Relaxed structures from a DFT study of interstitial H in amorphous In-Ga-Zn oxide (In:Ga:Zn = 4:1:1)

They can include metastable forms and reference structures, such as a clean host or a free molecule. Learned potentials proposed many of the starting structures, and made any amorphous part.

A periodic cell (Ga12HIn48O102Zn12, charge +1), relaxed in HSE06:
175
Lattice="13.1745 0 0 0 13.1745 0 0 0 13.1745" pbc="T T T"
O 7.097 9.433 0.088
In 7.789 0.304 0.226
In 10.322 3.772 0.247
In 5.7 11.025 0.319
Zn 3.639 8.704 0.351
Ga 2.933 0.226 0.458
Ga 11.032 7.146 0.521
O 1.237 12.735 0.46
O 1.448 3.36 0.624
O 7.646 6.378 0.609
O 4.886 7.186 0.802
O 12.8 7.126 0.871
Ga 6.621 7.886 0.859
Ga 10.79 10.728 0.938
O 6.298 1.782 1.063
O 12.674 10.37 1.17
O 2.133 9.765 1.259
O 4.091 12.226 1.335
O 3.555 1.674 1.425
Zn 13.067 2.588 1.406
In 0.73 5.335 1.357
O 8.998 1.551 1.48
O 4.116 4.629 1.465
O 11.308 12.456 1.559
O 7.009 12.229 1.745
O 12.011 4.302 1.755
O 4.838 9.746 1.874
O 9.248 4.24 1.988
Ga 2.996 3.274 2.139
O 10.12 7.277 2.123
In 0.493 8.627 2.132
In 0.121 12.297 2.147
Zn 5.394 0.356 2.171
In 7.575 2.98 2.193
O 1.795 6.858 2.256
O 9.729 10.209 2.382
Ga 3.288 10.84 2.376
In 10.495 0.809 2.621
In 5.215 5.978 2.559
In 8.432 6.195 2.58
O 6.803 7.687 2.736
O 12.732 1.176 2.755
Zn 8.303 11.436 2.98
O 1.499 3.871 3.062
O 6.845 4.856 3.234
O 1.863 11.975 3.191
Ga 10.317 8.716 3.292
In 10.877 4.285 3.495
O 12.113 8.731 3.575
H 12.962 1.257 3.7
O 4.27 7.375 3.815
In 5.583 9.178 3.751
O 3.929 3.177 3.902
Ga 2.363 7.109 3.934
O 4.895 0.384 4.051
O 7.059 2.251 4.085
O 9.507 12.773 4.083
O 10.299 2.315 4.161
O 1.559 8.741 4.19
O 3.999 10.773 4.202
O 9.441 5.516 4.434
O 7.013 10.729 4.357
Ga 5.258 2.164 4.611
O 9.243 8.399 4.728
In 2.846 12.932 4.757
O 12.434 4.016 4.9
In 2.136 3.754 5.007
In 8.647 1.318 5.19
O 2.624 5.825 5.177
Zn 2.499 9.979 5.3
O 12.547 0.398 5.413
In 7.727 4.694 5.351
Zn 12.688 8.648 5.394
In 5.815 12.079 5.459
In 10.911 12.185 5.646
O 1.961 1.405 5.694
In 4.601 6.604 5.741
O 6.087 8.375 5.724
In 11.636 2.348 5.949
In 8.01 9.575 5.909
O 5.898 5.142 6.143
Zn 9.729 7.048 6.118
Zn 12.203 5.357 6.242
O 11.802 10.392 6.202
O 1.595 11.736 6.248
O 7.238 0.253 6.329
O 5.145 2.345 6.434
O 8.285 3.012 6.485
O 11.678 7.2 6.46
O 4.201 12.866 6.46
O 10.193 0.797 6.657
O 9.266 11.185 6.659
Ga 0.63 0.407 6.906
O 0.957 8.673 6.913
O 3.661 9.842 6.891
O 2.434 3.713 7.047
O 8.515 5.776 7.109
O 6.616 10.76 7.268
In 3.359 1.886 7.402
O 11.222 3.997 7.388
O 3.669 7.204 7.423
O 9.067 8.561 7.519
In 0.254 10.579 7.537
In 6.763 2.054 7.645
O 12.779 1.88 7.747
O 0.384 5.515 7.658
In 5.478 9.014 7.665
In 3.19 11.747 7.819
Zn 6.342 5.435 8.012
In 7.983 12.268 7.964
Ga 2.605 8.645 8.063
In 9.314 4.168 8.216
In 2.542 5.471 8.223
In 10.337 10.117 8.192
O 12.672 12.436 8.195
O 2.042 0.425 8.278
In 12.93 7.423 8.288
In 10.955 0.815 8.605
In 13.076 3.749 8.714
O 6.492 7.355 8.655
O 12.178 9.392 8.851
O 1.971 10.306 8.871
O 6.97 3.723 8.955
O 7.057 0.567 9.118
O 9.533 2.298 9.146
O 4.505 5.29 9.085
O 1.757 7.35 9.194
In 8.574 7.484 9.211
O 9.786 12.103 9.167
O 4.174 1.898 9.384
O 4.31 8.97 9.425
O 4.143 12.163 9.677
O 1.622 4.336 9.778
O 9.406 5.633 9.836
Zn 13.102 12.234 10.12
In 5.031 7.103 10.203
O 9.783 9.274 10.155
In 2.525 0.648 10.345
In 5.154 3.673 10.251
O 12.389 7.009 10.389
O 11.734 0.576 10.537
O 12.004 3.714 10.538
In 5.532 0.27 10.603
In 3.262 10.46 10.582
In 8.218 2.248 10.713
Zn 11.165 5.515 10.791
In 11.86 9.06 10.982
O 1.643 11.95 11.01
O 0.984 1.847 11.149
In 1.371 7.159 11.237
O 7.826 7.633 11.163
O 6.215 2.156 11.343
In 10.261 12.324 11.267
Ga 12.331 2.09 11.402
O 5.878 5.514 11.432
O 12.067 11.157 11.43
In 1.784 3.681 11.731
O 3.512 7.34 11.66
O 0.761 9.076 11.659
O 9.013 0.688 11.797
In 8.019 5.666 11.856
O 3.768 0.696 12.044
O 3.869 3.671 11.959
In 8.779 9.284 12.049
O 8.656 3.716 12.138
O 6.461 12.396 12.13
O 4.1 10.193 12.37
O 1.681 5.633 12.574
O 10.456 5.756 12.629
In 0.84 10.848 12.703
In 4.057 5.624 12.766
O 10.699 8.773 12.845
O 9.493 11.179 12.817
Zn 4.852 2.263 12.978
O 11.727 2.273 13.109

A periodic cell (Ga12HIn48O102Zn12, charge +1), relaxed in r2SCAN:
175
Lattice="13.1745 0 0 0 13.1745 0 0 0 13.1745" pbc="T T T"
O 7.004 9.468 0.07
In 7.784 0.322 0.191
In 10.218 3.698 0.223
Zn 3.618 8.685 0.311
In 5.646 11.067 0.32
O 1.19 12.706 0.445
Ga 2.881 0.197 0.497
Ga 10.926 7.154 0.495
O 7.807 6.602 0.574
O 12.739 7.222 0.695
O 1.377 3.439 0.812
O 4.878 7.148 0.847
Ga 10.703 10.681 0.847
Ga 6.577 7.932 0.897
O 6.235 1.775 1.11
O 12.612 10.344 1.144
In 0.514 5.409 1.186
Zn 12.973 2.48 1.284
O 2.096 9.676 1.282
O 8.996 1.664 1.387
O 4.057 12.229 1.389
O 11.21 12.431 1.415
O 3.463 1.668 1.457
O 3.79 4.741 1.593
O 7.009 12.261 1.739
O 11.972 4.24 1.781
O 9.162 4.329 1.947
O 4.787 9.744 1.857
In 0.414 8.621 2.142
In 0.022 12.294 2.119
Zn 5.394 0.321 2.197
In 7.522 3.029 2.165
Ga 2.852 3.223 2.199
O 10.213 7.203 2.196
O 9.661 10.179 2.331
Ga 3.217 10.813 2.378
In 10.486 0.818 2.513
O 1.412 6.683 2.51
In 5.099 5.964 2.627
In 8.391 6.299 2.624
O 12.688 1.155 2.662
O 6.763 7.735 2.766
Zn 8.312 11.471 2.978
O 6.794 4.914 3.191
O 1.798 11.969 3.16
Ga 10.301 8.732 3.281
In 10.709 4.262 3.448
O 1.453 3.335 3.537
O 12.082 8.842 3.59
In 5.549 9.251 3.739
O 4.157 3.226 3.822
O 4.187 7.466 3.802
Ga 2.305 7.105 4.004
O 9.547 12.793 4.043
O 4.934 0.387 4.075
O 10.481 2.284 4.084
O 7.21 2.389 4.15
H 0.089 4.43 4.212
O 1.526 8.746 4.208
O 3.944 10.814 4.212
O 7.003 10.762 4.324
In 13.147 1.98 4.523
O 9.393 5.499 4.477
Ga 5.41 2.129 4.6
O 9.186 8.311 4.659
O 12.503 4.158 4.771
In 2.816 12.846 4.772
In 8.882 1.406 5.242
In 2.682 3.747 5.198
O 2.742 5.81 5.196
Zn 2.478 9.943 5.342
In 7.674 4.655 5.357
Zn 12.71 8.65 5.386
O 12.578 0.259 5.54
In 5.857 12.12 5.517
O 1.829 1.393 5.64
In 10.892 12.126 5.638
In 4.685 6.746 5.748
O 6.077 8.432 5.715
In 7.996 9.544 5.852
O 5.839 5.135 6.138
Zn 9.739 7.023 6.112
O 7.256 0.362 6.245
O 11.824 10.348 6.213
O 1.673 11.634 6.238
Zn 12.199 5.314 6.339
O 5.181 2.398 6.409
O 11.704 7.196 6.398
O 8.398 3.055 6.539
O 4.18 12.959 6.502
O 9.265 11.065 6.554
O 9.941 0.46 6.856
O 0.995 8.659 6.902
O 3.716 9.827 6.899
Ga 0.555 0.492 7.088
O 8.463 5.809 7.133
O 2.65 3.632 7.217
O 6.622 10.862 7.231
O 3.692 7.206 7.44
In 3.498 1.761 7.496
O 0.591 5.524 7.533
O 9.059 8.515 7.46
In 0.26 10.57 7.546
In 6.829 2.083 7.62
In 5.534 9.104 7.727
O 12.823 2.006 7.807
O 11.307 4.525 7.839
In 3.205 11.716 7.823
In 8.188 12.398 7.834
Zn 6.274 5.429 8.024
Ga 2.623 8.626 8.054
In 10.323 10.049 8.171
O 12.69 12.443 8.211
O 2.051 0.418 8.3
In 9.321 4.249 8.255
In 2.645 5.489 8.292
In 12.954 7.373 8.254
In 11.055 1.047 8.475
O 6.464 7.361 8.567
In 13.11 3.86 8.765
O 12.183 9.351 8.848
O 1.983 10.272 8.869
O 6.965 3.725 8.986
O 7.135 0.612 9.106
O 9.602 2.394 9.177
O 4.575 5.343 9.199
O 1.777 7.364 9.202
In 8.519 7.454 9.158
O 9.756 11.898 9.183
O 4.207 1.854 9.482
O 4.389 8.995 9.504
O 4.118 12.158 9.691
O 1.655 4.415 9.857
O 9.292 5.661 9.971
O 9.748 9.076 10.146
Zn 13.034 12.214 10.127
In 5.166 3.685 10.336
In 2.504 0.608 10.406
O 12.396 6.961 10.37
In 5.236 7.202 10.364
O 11.697 0.58 10.456
In 5.553 0.268 10.557
In 3.221 10.434 10.596
In 8.186 2.26 10.665
O 12.104 3.756 10.673
Zn 11.142 5.496 10.77
In 11.822 9.009 10.973
O 1.583 11.933 10.989
O 7.499 7.682 11.065
In 1.372 7.153 11.216
In 10.208 12.32 11.202
O 0.972 1.809 11.274
O 6.202 2.133 11.402
Ga 12.29 2.056 11.376
O 12.009 11.123 11.428
O 5.865 5.463 11.575
O 0.751 9.076 11.612
O 3.526 7.381 11.726
O 9.02 0.725 11.769
In 1.74 3.659 11.787
In 8.018 5.706 11.868
O 3.825 3.635 12.043
In 8.646 9.279 11.98
O 3.754 0.65 12.098
O 6.451 12.399 12.111
O 8.546 3.705 12.158
O 3.99 10.264 12.426
O 1.659 5.631 12.573
O 10.422 5.724 12.623
In 0.792 10.824 12.694
O 9.38 11.174 12.744
In 4.004 5.61 12.813
O 10.576 8.79 12.848
Zn 4.811 2.195 12.999
O 11.636 2.201 13.074

A periodic cell (Ga12HIn48O102Zn12, charge +1), relaxed in HSE06:
175
Lattice="13.1745 0 0 0 13.1745 0 0 0 13.1745" pbc="T T T"
O 7.024 9.457 0.063
In 7.775 0.309 0.197
In 10.223 3.74 0.2
Zn 3.622 8.691 0.326
In 5.659 11.05 0.313
O 1.208 12.691 0.435
Ga 2.896 0.188 0.489
Ga 10.928 7.168 0.498
O 7.77 6.56 0.561
O 12.73 7.226 0.728
O 1.372 3.468 0.822
O 4.886 7.148 0.846
Ga 6.586 7.927 0.894
Ga 10.717 10.705 0.865
O 6.239 1.76 1.113
O 12.627 10.366 1.135
In 0.519 5.429 1.182
Zn 12.953 2.516 1.293
O 2.114 9.664 1.317
O 8.98 1.595 1.412
O 3.449 1.678 1.425
O 4.065 12.221 1.381
O 11.235 12.441 1.459
O 3.815 4.743 1.595
O 7.02 12.233 1.733
O 11.974 4.276 1.795
O 9.162 4.282 1.926
O 4.818 9.75 1.857
In 0.421 8.631 2.135
In 0.047 12.32 2.11
Zn 5.421 0.283 2.205
In 7.542 2.975 2.188
Ga 2.861 3.227 2.187
O 10.152 7.231 2.165
O 9.678 10.193 2.338
Ga 3.225 10.812 2.378
O 1.46 6.704 2.461
In 10.478 0.804 2.552
In 5.129 5.965 2.616
In 8.386 6.246 2.581
O 12.688 1.178 2.671
O 6.779 7.719 2.759
Zn 8.319 11.47 2.999
O 6.8 4.888 3.186
O 1.808 12.001 3.157
Ga 10.291 8.728 3.277
In 10.704 4.233 3.446
O 1.487 3.333 3.554
O 12.079 8.792 3.56
In 5.566 9.246 3.735
O 4.172 3.192 3.813
O 4.215 7.455 3.797
Ga 2.327 7.107 3.97
O 4.942 0.352 4.085
O 7.199 2.324 4.139
O 10.393 2.287 4.065
O 9.563 12.783 4.086
H 0.082 4.385 4.211
O 1.511 8.717 4.233
O 3.923 10.774 4.199
O 6.997 10.764 4.347
O 9.389 5.492 4.428
In 0.067 1.957 4.515
Ga 5.412 2.097 4.604
O 9.215 8.359 4.695
O 12.502 4.109 4.767
In 2.835 12.812 4.787
In 2.74 3.774 5.18
O 2.762 5.82 5.164
In 8.871 1.403 5.262
In 7.692 4.699 5.37
Zn 12.706 8.655 5.369
Zn 2.479 9.92 5.356
In 5.879 12.123 5.549
O 12.57 0.306 5.562
O 1.856 1.358 5.651
O 6.073 8.448 5.722
In 10.905 12.143 5.68
In 4.68 6.771 5.755
In 8.005 9.567 5.873
O 5.85 5.172 6.124
Zn 9.757 7.064 6.125
O 11.86 10.371 6.174
O 1.684 11.615 6.243
O 7.27 0.354 6.273
Zn 12.2 5.293 6.338
O 5.178 2.364 6.413
O 11.721 7.182 6.405
O 8.365 3.069 6.526
O 4.189 12.925 6.505
O 9.287 11.071 6.595
O 9.946 0.473 6.892
O 0.999 8.665 6.93
O 3.72 9.817 6.922
Ga 0.555 0.488 7.101
O 8.501 5.82 7.1
O 2.678 3.643 7.184
O 6.638 10.853 7.246
O 3.664 7.186 7.436
In 3.486 1.764 7.492
O 9.038 8.529 7.49
In 0.258 10.564 7.542
In 6.828 2.093 7.625
O 0.571 5.524 7.558
In 5.541 9.11 7.734
O 11.297 4.423 7.786
In 3.196 11.709 7.827
O 12.86 1.999 7.858
In 8.193 12.405 7.861
Zn 6.218 5.423 8.028
Ga 2.629 8.623 8.075
In 9.313 4.274 8.242
In 12.962 7.388 8.249
In 10.296 10.049 8.214
O 12.698 12.431 8.195
O 2.062 0.415 8.3
In 2.624 5.477 8.298
In 11.051 1.163 8.463
O 6.45 7.356 8.578
In 13.1 3.869 8.772
O 12.163 9.362 8.836
O 1.994 10.27 8.886
O 6.916 3.738 8.968
O 7.112 0.619 9.102
O 9.539 2.42 9.161
O 4.539 5.345 9.213
O 1.775 7.355 9.216
In 8.499 7.466 9.174
O 9.684 11.842 9.231
O 4.182 1.86 9.48
O 4.392 8.99 9.504
O 4.131 12.161 9.681
O 1.658 4.364 9.84
O 9.284 5.674 9.948
Zn 13.019 12.239 10.104
O 9.75 9.057 10.162
In 5.142 3.683 10.329
O 12.39 6.977 10.346
In 2.496 0.623 10.402
O 11.666 0.612 10.429
In 5.205 7.193 10.356
In 5.547 0.275 10.557
O 12.068 3.757 10.64
In 3.251 10.461 10.592
In 8.175 2.26 10.68
Zn 11.132 5.52 10.766
In 11.814 9.014 10.963
O 1.579 11.949 10.972
O 7.51 7.682 11.073
In 1.369 7.178 11.222
In 10.198 12.335 11.195
O 0.966 1.825 11.284
O 6.19 2.145 11.383
Ga 12.285 2.073 11.366
O 12.004 11.143 11.403
O 5.847 5.474 11.555
O 0.71 9.073 11.642
O 3.516 7.366 11.735
O 8.991 0.715 11.766
In 1.748 3.667 11.787
In 7.985 5.706 11.847
O 3.824 3.652 12.046
In 8.668 9.277 11.989
O 3.746 0.651 12.082
O 8.567 3.728 12.123
O 6.428 12.412 12.123
O 4.012 10.247 12.412
O 1.626 5.632 12.546
O 10.439 5.739 12.622
In 0.743 10.856 12.652
O 9.416 11.172 12.741
In 4.007 5.615 12.819
O 10.588 8.789 12.834
Zn 4.809 2.192 13.002
O 11.634 2.254 13.059

A periodic cell (Ga12HIn48O102Zn12, charge +1), relaxed in r2SCAN:
175
Lattice="13.1745 0 0 0 13.1745 0 0 0 13.1745" pbc="T T T"
O 7.037 9.471 0.092
In 7.731 0.374 0.165
In 10.052 3.55 0.176
Zn 3.637 8.704 0.311
In 5.663 11.065 0.313
Ga 2.882 0.206 0.47
O 7.867 6.581 0.542
Ga 10.942 7.089 0.49
O 1.172 12.758 0.455
O 12.756 7.233 0.719
O 1.394 3.482 0.759
O 4.919 7.147 0.812
Ga 6.624 7.907 0.871
Ga 10.711 10.72 0.86
O 6.249 1.811 1.125
In 0.675 5.507 1.103
O 2.093 9.759 1.235
O 12.598 10.374 1.154
O 9.008 1.718 1.314
Zn 13.091 2.44 1.319
O 3.48 1.68 1.421
O 4.063 12.244 1.367
O 11.214 12.479 1.383
O 3.804 4.743 1.551
O 7.011 12.29 1.725
O 4.773 9.752 1.85
O 9.32 4.311 2.011
In 0.439 8.672 2.129
In 0.015 12.345 2.138
Zn 5.378 0.35 2.191
In 7.563 3.041 2.213
Ga 2.885 3.228 2.188
O 10.234 7.21 2.191
O 12.396 4.344 2.272
O 1.665 6.833 2.296
O 9.68 10.189 2.328
Ga 3.226 10.846 2.373
In 10.448 0.816 2.511
In 5.12 5.957 2.586
In 8.433 6.285 2.614
O 12.647 1.191 2.714
O 6.802 7.724 2.739
H 13.09 4.154 2.96
Zn 8.299 11.461 2.961
O 6.824 4.903 3.116
O 1.794 11.987 3.158
Ga 10.322 8.736 3.274
O 1.433 3.291 3.446
O 12.107 8.837 3.59
In 10.718 4.245 3.659
In 5.57 9.24 3.712
O 4.113 3.278 3.826
O 4.247 7.463 3.779
Ga 2.356 7.157 3.92
O 10.284 2.248 4.033
O 9.521 12.758 4.029
O 4.898 0.423 4.063
O 7.165 2.427 4.185
O 1.56 8.78 4.15
O 3.961 10.843 4.208
O 6.996 10.759 4.308
O 9.329 5.534 4.517
In 13.063 2.031 4.62
Ga 5.351 2.168 4.601
O 9.211 8.331 4.658
In 2.768 12.879 4.778
O 12.335 3.955 4.969
In 2.532 3.814 5.129
O 2.718 5.861 5.126
In 8.821 1.366 5.26
Zn 2.469 9.969 5.319
In 7.659 4.62 5.38
Zn 12.672 8.615 5.401
O 12.547 0.226 5.546
In 5.803 12.106 5.484
In 10.861 12.112 5.633
O 1.774 1.402 5.66
In 4.676 6.733 5.73
O 6.077 8.426 5.7
In 7.987 9.535 5.842
O 5.835 5.131 6.129
Zn 9.732 7.013 6.118
O 7.207 0.34 6.245
O 11.785 10.33 6.228
O 1.641 11.629 6.234
Zn 12.209 5.23 6.346
O 5.161 2.399 6.413
O 11.698 7.138 6.381
O 4.141 12.965 6.485
O 8.397 3.037 6.572
O 9.239 11.055 6.567
O 9.905 0.442 6.86
O 0.962 8.64 6.878
O 3.688 9.828 6.88
Ga 0.509 0.479 7.099
O 2.657 3.663 7.133
O 8.437 5.789 7.19
O 6.59 10.862 7.215
O 3.684 7.205 7.415
O 9.06 8.5 7.446
In 3.444 1.785 7.458
O 0.605 5.496 7.531
In 0.236 10.547 7.544
In 6.792 2.074 7.616
In 5.508 9.102 7.701
O 12.752 1.981 7.821
In 3.176 11.716 7.811
In 8.156 12.382 7.828
O 11.316 4.723 8.034
Zn 6.296 5.436 8.017
Ga 2.592 8.616 8.018
In 12.911 7.314 8.244
In 10.315 10.047 8.167
O 12.67 12.421 8.238
O 2.019 0.425 8.296
In 9.34 4.247 8.292
In 2.647 5.473 8.266
In 11.015 0.965 8.516
O 6.457 7.376 8.553
In 13.103 3.831 8.765
O 12.167 9.316 8.843
O 1.961 10.261 8.857
O 6.962 3.698 9.005
O 7.132 0.61 9.111
O 9.642 2.401 9.215
O 4.582 5.343 9.168
O 1.766 7.343 9.171
In 8.513 7.453 9.15
O 9.773 11.949 9.176
O 4.199 1.845 9.44
O 4.365 8.997 9.476
O 4.096 12.148 9.673
O 1.724 4.265 9.771
O 9.285 5.68 10.037
O 9.722 9.1 10.122
Zn 13.032 12.203 10.15
In 5.136 3.67 10.306
In 5.224 7.222 10.338
In 2.494 0.607 10.388
O 12.408 6.957 10.39
In 5.523 0.249 10.546
O 11.702 0.578 10.516
In 8.137 2.227 10.611
In 3.205 10.421 10.588
O 12.186 3.744 10.716
Zn 11.173 5.463 10.792
In 11.816 9 10.969
O 1.588 11.928 11.002
O 7.465 7.698 11.053
In 1.389 7.216 11.186
In 10.2 12.319 11.217
O 0.98 1.76 11.342
O 6.17 2.105 11.393
Ga 12.307 2.051 11.431
O 12 11.113 11.437
O 5.837 5.469 11.539
O 0.758 9.112 11.609
In 1.739 3.643 11.735
O 3.534 7.418 11.719
O 9.03 0.753 11.78
In 7.96 5.704 11.822
O 3.826 3.636 12.021
In 8.656 9.256 11.976
O 3.757 0.648 12.074
O 8.431 3.694 12.12
O 6.46 12.391 12.089
O 4.035 10.259 12.396
O 1.697 5.635 12.457
O 10.574 5.558 12.707
In 0.795 10.85 12.714
O 9.404 11.141 12.742
In 4.011 5.621 12.774
O 10.572 8.69 12.791
Zn 4.817 2.212 12.989
O 11.692 2.308 13.159

A periodic cell (Ga12HIn48O102Zn12, charge +1), relaxed in HSE06:
175
Lattice="13.1745 0 0 0 13.1745 0 0 0 13.1745" pbc="T T T"
O 7.054 9.462 0.075
In 7.718 0.381 0.172
In 10.039 3.551 0.166
Zn 3.64 8.71 0.316
In 5.676 11.051 0.304
O 1.193 12.736 0.442
Ga 2.897 0.199 0.461
O 7.845 6.549 0.521
Ga 10.945 7.072 0.495
O 1.389 3.511 0.767
O 4.928 7.146 0.803
O 12.744 7.228 0.776
Ga 6.634 7.902 0.858
Ga 10.726 10.772 0.901
O 6.258 1.804 1.132
In 0.689 5.524 1.105
O 2.095 9.762 1.25
O 12.602 10.399 1.155
O 9.012 1.7 1.314
Zn 13.061 2.495 1.33
O 3.47 1.69 1.391
O 4.073 12.241 1.359
O 11.236 12.507 1.429
O 3.821 4.747 1.552
O 7.03 12.277 1.717
O 4.796 9.759 1.844
O 9.32 4.288 2
In 0.44 8.681 2.133
In 0.042 12.386 2.126
Zn 5.402 0.32 2.199
In 7.578 3.011 2.24
Ga 2.894 3.23 2.18
O 10.18 7.233 2.167
O 12.402 4.375 2.294
O 1.7 6.852 2.264
O 9.695 10.207 2.345
Ga 3.23 10.848 2.368
In 10.442 0.826 2.543
In 5.143 5.961 2.568
In 8.424 6.247 2.578
O 12.645 1.221 2.724
O 6.814 7.716 2.723
H 13.069 4.197 3
Zn 8.303 11.468 2.988
O 6.824 4.885 3.098
O 1.803 12.023 3.151
Ga 10.313 8.732 3.271
O 1.468 3.292 3.466
O 12.1 8.808 3.576
In 10.706 4.229 3.659
In 5.58 9.237 3.704
O 4.132 3.245 3.817
O 4.276 7.453 3.771
Ga 2.382 7.159 3.889
O 10.201 2.266 4.017
O 4.911 0.392 4.072
O 9.536 12.765 4.06
O 7.159 2.384 4.181
O 1.553 8.754 4.159
O 3.939 10.808 4.189
O 6.985 10.761 4.326
O 9.321 5.53 4.485
In 13.134 2.036 4.614
Ga 5.358 2.137 4.607
O 9.229 8.366 4.685
In 2.776 12.852 4.791
O 12.321 3.923 4.955
In 2.598 3.832 5.116
O 2.744 5.867 5.094
In 8.813 1.367 5.284
Zn 2.468 9.95 5.324
In 7.679 4.654 5.406
Zn 12.658 8.622 5.397
In 5.82 12.109 5.513
O 12.538 0.268 5.563
O 1.791 1.375 5.671
In 4.677 6.754 5.732
O 6.072 8.443 5.702
In 10.871 12.131 5.666
In 7.992 9.55 5.856
O 5.846 5.16 6.114
Zn 9.742 7.039 6.129
O 11.8 10.353 6.218
O 1.645 11.61 6.235
O 7.217 0.334 6.269
Zn 12.22 5.213 6.338
O 5.157 2.363 6.419
O 11.71 7.13 6.389
O 4.142 12.933 6.483
O 8.37 3.045 6.57
O 9.249 11.062 6.59
O 9.909 0.451 6.888
O 0.96 8.65 6.896
O 3.692 9.82 6.895
Ga 0.504 0.485 7.11
O 2.681 3.67 7.111
O 8.464 5.79 7.175
O 6.603 10.855 7.226
O 3.661 7.189 7.405
In 3.434 1.787 7.46
O 0.594 5.495 7.547
O 9.043 8.511 7.464
In 0.234 10.545 7.547
In 6.789 2.079 7.622
In 5.513 9.108 7.704
In 3.164 11.71 7.81
In 8.161 12.385 7.847
O 12.771 1.979 7.866
O 11.306 4.657 7.989
Zn 6.256 5.43 8.019
Ga 2.595 8.614 8.024
In 12.92 7.325 8.236
In 10.299 10.047 8.187
O 12.679 12.417 8.232
O 2.026 0.421 8.295
In 9.334 4.261 8.297
In 2.63 5.464 8.269
In 11.015 1.023 8.519
O 6.447 7.371 8.555
In 13.088 3.842 8.775
O 12.151 9.321 8.835
O 1.972 10.259 8.868
O 6.922 3.705 8.991
O 7.113 0.613 9.108
O 9.591 2.405 9.198
O 4.553 5.342 9.176
O 1.767 7.341 9.174
In 8.498 7.465 9.16
O 9.739 11.92 9.199
O 4.174 1.851 9.441
O 4.376 8.995 9.475
O 4.107 12.154 9.659
O 1.711 4.253 9.768
O 9.275 5.692 10.026
O 9.71 9.098 10.119
Zn 13.025 12.208 10.142
In 5.116 3.668 10.299
In 5.205 7.214 10.327
In 2.484 0.612 10.386
O 12.405 6.957 10.359
In 5.514 0.257 10.548
O 11.68 0.591 10.51
In 8.128 2.211 10.618
In 3.241 10.446 10.578
O 12.149 3.732 10.689
Zn 11.169 5.474 10.81
In 11.806 8.99 10.958
O 1.592 11.927 10.995
O 7.466 7.692 11.052
In 1.39 7.225 11.178
In 10.196 12.311 11.211
O 0.981 1.779 11.339
O 6.161 2.115 11.377
Ga 12.308 2.059 11.428
O 12.002 11.113 11.417
O 5.821 5.473 11.522
O 0.714 9.086 11.647
In 1.748 3.653 11.736
O 3.529 7.403 11.716
O 8.999 0.723 11.773
In 7.927 5.695 11.797
O 3.824 3.652 12.02
In 8.68 9.234 11.982
O 3.75 0.648 12.057
O 8.45 3.701 12.083
O 6.434 12.414 12.106
O 1.674 5.64 12.441
O 4.054 10.248 12.382
O 10.617 5.527 12.728
O 10.572 8.616 12.731
In 0.77 10.849 12.694
O 9.458 11.112 12.74
In 4.01 5.626 12.775
Zn 4.816 2.211 12.99
O 11.688 2.331 13.148
